Relaxed surfaces of Zr4Ni2In5 (P2/m)

Miller indices refer to the conventional cell with roughly a = 7.5 Å, b = 3.3 Å, c = 9.1 Å, beta = 94.2°. A slab's termination, or an adsorbate's site, needn't be the most stable one. Unless it was free, the lattice is the bulk crystal's, which may come from another functional.

A (10-1) slab (10 In, 4 Ni and 8 Zr atoms), relaxed in r2SCAN:
22
Lattice="3.3361 0 0 0 11.2325 0 0 0 27.0973" pbc="T T F"
In 1.668 3.93 7.541
In 1.668 8.535 8.805
Zr 0 6.056 9.053
Zr 0 2.53 9.656
In 1.668 11.206 10.23
Ni 1.668 4.396 10.347
Ni 1.668 6.78 11.018
Zr 0 8.755 11.498
In 1.668 2.384 12.281
Zr 0 5.091 12.28
In 1.668 10.641 13.359
In 1.668 7.336 13.739
Zr 0 1.654 14.817
In 1.668 4.36 14.816
Zr 0 9.222 15.599
Ni 1.668 11.197 16.08
Ni 1.668 2.348 16.751
In 1.668 6.771 16.867
Zr 0 4.214 17.441
Zr 0 0.689 18.045
In 1.668 9.442 18.293
In 1.668 2.815 19.556

A (100) slab (20 In, 8 Ni and 16 Zr atoms), relaxed in r2SCAN:
44
Lattice="3.3361 0 0 0 18.0074 0 0 0 29.883" pbc="T T F"
In 1.668 17.969 7.27
In 1.668 6.038 7.977
In 1.668 14.832 7.968
Zr 0 4.12 9.749
Zr 0 16.81 9.687
Zr 0 7.822 9.845
Zr 0 13.041 9.763
In 1.668 1.489 9.941
In 1.668 10.407 9.907
Ni 1.668 14.927 10.737
Ni 1.668 5.933 10.769
Ni 1.668 3.666 11.771
Ni 1.668 12.654 11.773
In 1.668 17.148 12.277
In 1.668 8.139 12.385
Zr 0 1.799 12.577
Zr 0 10.816 12.605
Zr 0 5.495 12.809
Zr 0 14.506 12.769
In 1.668 3.542 14.628
In 1.668 12.57 14.642
In 1.668 0.565 14.913
In 1.668 9.618 14.97
In 1.668 15.62 15.241
In 1.668 6.642 15.255
Zr 0 4.689 17.074
Zr 0 13.684 17.114
Zr 0 8.384 17.306
Zr 0 17.375 17.278
In 1.668 2.044 17.498
In 1.668 11.043 17.606
Ni 1.668 6.517 18.112
Ni 1.668 15.536 18.11
Ni 1.668 4.25 19.114
Ni 1.668 13.264 19.146
In 1.668 8.694 19.942
Zr 0 2.361 20.038
In 1.668 17.784 19.976
Zr 0 6.063 20.134
Zr 0 15.15 20.12
Zr 0 11.38 20.196
In 1.668 4.145 21.906
In 1.668 13.358 21.915
In 1.668 10.222 22.613

A (001) slab (20 In, 8 Ni and 16 Zr atoms), relaxed in r2SCAN:
44
Lattice="3.3361 0 0 0 14.9297 0 0 0 32.9511" pbc="T T F"
In 1.668 0.011 7.546
In 1.668 12.146 8.413
In 1.668 4.746 8.747
Zr 0 2.259 9.016
Zr 0 9.721 9.075
In 1.668 7.442 10.274
In 1.668 0.075 10.528
Ni 1.668 10.404 10.829
Ni 1.668 2.887 10.914
Zr 0 12.443 11.353
Zr 0 4.955 11.452
Zr 0 9.24 12.514
Zr 0 1.793 12.625
Ni 1.668 11.312 13.131
Ni 1.668 3.849 13.186
In 1.668 6.703 13.452
In 1.668 14.122 13.481
Zr 0 4.545 15.08
Zr 0 11.98 15.072
In 1.668 1.978 15.245
In 1.668 9.436 15.182
In 1.668 6.771 16.467
In 1.668 14.201 16.484
In 1.668 4.064 17.706
In 1.668 11.536 17.769
Zr 0 1.497 17.871
Zr 0 8.992 17.879
In 1.668 6.849 19.47
In 1.668 14.269 19.499
Ni 1.668 2.193 19.765
Ni 1.668 9.659 19.821
Zr 0 4.249 20.326
Zr 0 11.732 20.437
Zr 0 1.087 21.499
Zr 0 8.528 21.598
Ni 1.668 3.155 22.037
Ni 1.668 10.567 22.122
In 1.668 5.967 22.423
In 1.668 13.53 22.677
Zr 0 3.783 23.935
Zr 0 11.25 23.876
In 1.668 1.296 24.204
In 1.668 8.826 24.538
In 1.668 6.031 25.405

A (20-1) slab (15 In, 6 Ni and 12 Zr atoms), relaxed in r2SCAN with the first 14 atoms held:
33
Lattice="3.3361 0 0 0 18.9407 0 0 0 27.3873" pbc="T T F"
Zr 0 5.351 11.837
In 1.668 0 11.925
Zr 0 13.59 12.013
In 1.668 7.924 12.526
In 1.668 2.853 12.812
Ni 1.668 14.855 13.628
Zr 0 16.903 13.6
Zr 0 10.317 13.787
Ni 1.668 12.366 13.759
In 1.668 5.427 14.575
In 1.668 0.355 14.861
Zr 0 13.631 15.374
In 1.668 8.28 15.462
Zr 0 2.929 15.551
In 1.668 7.805 7.645
In 1.668 2.784 7.814
Zr 0 5.342 8.513
Zr 0 8.704 10.083
Ni 1.668 6.599 10.154
Zr 0 2.107 10.28
Ni 1.668 4.119 10.263
In 1.668 15.934 11.087
In 1.668 11.061 11.185
In 1.668 16.154 16.12
In 1.668 11.279 16.302
Ni 1.668 4.174 17.111
Zr 0 6.194 17.098
Ni 1.668 1.685 17.226
Zr 0 18.501 17.38
Zr 0 2.978 18.867
In 1.668 16.438 19.182
In 1.668 5.523 19.554
In 1.668 0.635 19.8
